Relaxed structures: Im-3m Li(110) on P4/mmm FePd(101)

9 cells of Li(110) on 6 of FePd(101), with [1-12] along [010]; the film is strained by +1.9% and −4.8% in the plane and +1.1% along its normal. The learned potential PET-MAD placed the film on the substrate, for up to three pairs of terminations. DFT then relaxed up to 6 Å on each side of the interface, with the rest of the substrate held and the rest of the film rigid, and the same atoms of each slab alone.

The interface (Fe36Li45Pd36), relaxed in r2SCAN+rVV10:
117
Lattice="8.0997 0 0 0 9.1953 0 0 0 36" pbc="T T F"
Fe 0 1.268 6.513
Fe 2.7 1.268 6.513
Fe 5.4 1.268 6.513
Pd 1.35 3.567 6.513
Pd 4.05 3.567 6.513
Pd 6.75 3.567 6.513
Fe 0 5.866 6.513
Fe 2.7 5.866 6.513
Fe 5.4 5.866 6.513
Pd 1.35 8.164 6.513
Pd 4.05 8.164 6.513
Pd 6.75 8.164 6.513
Pd 1.35 0.555 8.698
Pd 4.05 0.555 8.698
Pd 6.75 0.555 8.698
Fe 0 2.853 8.698
Fe 2.7 2.853 8.698
Fe 5.4 2.853 8.698
Pd 1.35 5.152 8.698
Pd 4.05 5.152 8.698
Pd 6.75 5.152 8.698
Fe 0 7.451 8.698
Fe 2.7 7.451 8.698
Fe 5.4 7.451 8.698
Pd 1.35 2.14 10.883
Pd 4.05 2.14 10.883
Pd 6.75 2.14 10.883
Fe 0 4.439 10.883
Fe 2.7 4.439 10.883
Fe 5.4 4.439 10.883
Pd 1.35 6.738 10.883
Pd 4.05 6.738 10.883
Pd 6.75 6.738 10.883
Fe 0 9.037 10.883
Fe 2.7 9.037 10.883
Fe 5.4 9.037 10.883
Fe 2.713 1.411 13.024
Fe 5.396 1.416 13.04
Fe 8.083 1.413 13.027
Fe 0.012 6.012 13.037
Fe 2.679 6.013 13.037
Fe 5.402 6.007 13.02
Pd 1.344 3.694 13.095
Pd 4.047 3.709 13.084
Pd 6.745 3.713 13.093
Pd 1.346 8.316 13.086
Pd 4.044 8.301 13.094
Pd 6.747 8.296 13.088
Pd 1.35 0.836 15.194
Pd 4.041 0.799 15.221
Pd 6.745 0.787 15.203
Pd 1.341 5.375 15.221
Pd 4.051 5.413 15.185
Pd 6.745 5.42 15.213
Fe 2.717 3.066 15.305
Fe 5.386 3.074 15.337
Fe 8.047 3.074 15.325
Fe 0.016 7.664 15.319
Fe 2.652 7.676 15.328
Fe 5.382 7.666 15.305
Fe 2.756 4.562 17.237
Fe 0.068 0.007 17.256
Fe 8.067 4.545 17.333
Fe 5.431 4.618 17.312
Fe 5.396 9.129 17.272
Fe 2.687 9.185 17.342
Pd 6.686 2.281 17.52
Pd 1.322 2.381 17.487
Pd 3.997 6.932 17.475
Pd 6.732 6.963 17.524
Pd 4.019 2.308 17.56
Pd 1.304 6.872 17.551
Li 5.025 0.754 19.644
Li 2.375 1.59 19.623
Li 7.781 5.827 19.614
Li 5.138 6.682 19.645
Li 7.828 2.66 19.668
Li 4.985 3.575 19.671
Li 2.214 4.65 19.685
Li 2.419 7.674 19.66
Li 7.622 8.673 19.675
Li 0.997 0.534 22.192
Li 6.402 1.578 22.215
Li 3.687 2.585 22.217
Li 6.422 4.649 22.174
Li 3.702 5.646 22.206
Li 0.999 6.663 22.205
Li 3.717 8.741 22.203
Li 1.004 3.607 22.259
Li 6.39 7.703 22.25
Li 5.011 0.572 24.666
Li 2.311 1.594 24.666
Li 7.711 2.615 24.666
Li 5.011 3.637 24.666
Li 2.311 4.659 24.666
Li 7.711 5.681 24.666
Li 5.011 6.702 24.666
Li 2.311 7.724 24.666
Li 7.711 8.746 24.666
Li 0.97 0.565 27.099
Li 6.37 1.587 27.099
Li 3.67 2.608 27.099
Li 0.97 3.63 27.099
Li 6.37 4.652 27.099
Li 3.67 5.673 27.099
Li 0.97 6.695 27.099
Li 6.37 7.717 27.099
Li 3.67 8.739 27.099
Li 5.015 0.568 29.479
Li 2.315 1.59 29.479
Li 7.715 2.612 29.479
Li 5.015 3.634 29.479
Li 2.315 4.655 29.479
Li 7.715 5.677 29.479
Li 5.015 6.699 29.479
Li 2.315 7.72 29.479
Li 7.715 8.742 29.479

The strained slab of Im-3m Li(110) alone (Li45), relaxed in r2SCAN+rVV10:
45
Lattice="8.0997 0 0 0 9.1953 0 0 0 23.04" pbc="T T F"
Li 4.928 0.539 6.709
Li 2.228 1.561 6.709
Li 7.628 2.583 6.709
Li 4.928 3.605 6.709
Li 2.228 4.626 6.709
Li 7.628 5.648 6.709
Li 4.928 6.67 6.709
Li 2.228 7.691 6.709
Li 7.628 8.713 6.709
Li 0.882 0.537 9.088
Li 6.282 1.559 9.088
Li 3.582 2.581 9.088
Li 0.882 3.603 9.088
Li 6.282 4.624 9.088
Li 3.582 5.646 9.088
Li 0.882 6.668 9.088
Li 6.282 7.689 9.088
Li 3.582 8.711 9.088
Li 4.926 0.542 11.517
Li 2.226 1.563 11.517
Li 7.626 2.585 11.517
Li 4.926 3.607 11.517
Li 2.226 4.628 11.517
Li 7.626 5.65 11.517
Li 4.926 6.672 11.517
Li 2.226 7.693 11.517
Li 7.626 8.715 11.517
Li 0.884 0.534 13.951
Li 6.284 1.556 13.951
Li 3.584 2.578 13.951
Li 0.884 3.6 13.951
Li 6.284 4.621 13.951
Li 3.584 5.643 13.951
Li 0.884 6.665 13.951
Li 6.284 7.686 13.951
Li 3.584 8.708 13.951
Li 4.929 0.538 16.33
Li 2.229 1.56 16.33
Li 7.629 2.581 16.33
Li 4.929 3.603 16.33
Li 2.229 4.625 16.33
Li 7.629 5.646 16.33
Li 4.929 6.668 16.33
Li 2.229 7.69 16.33
Li 7.629 8.712 16.33
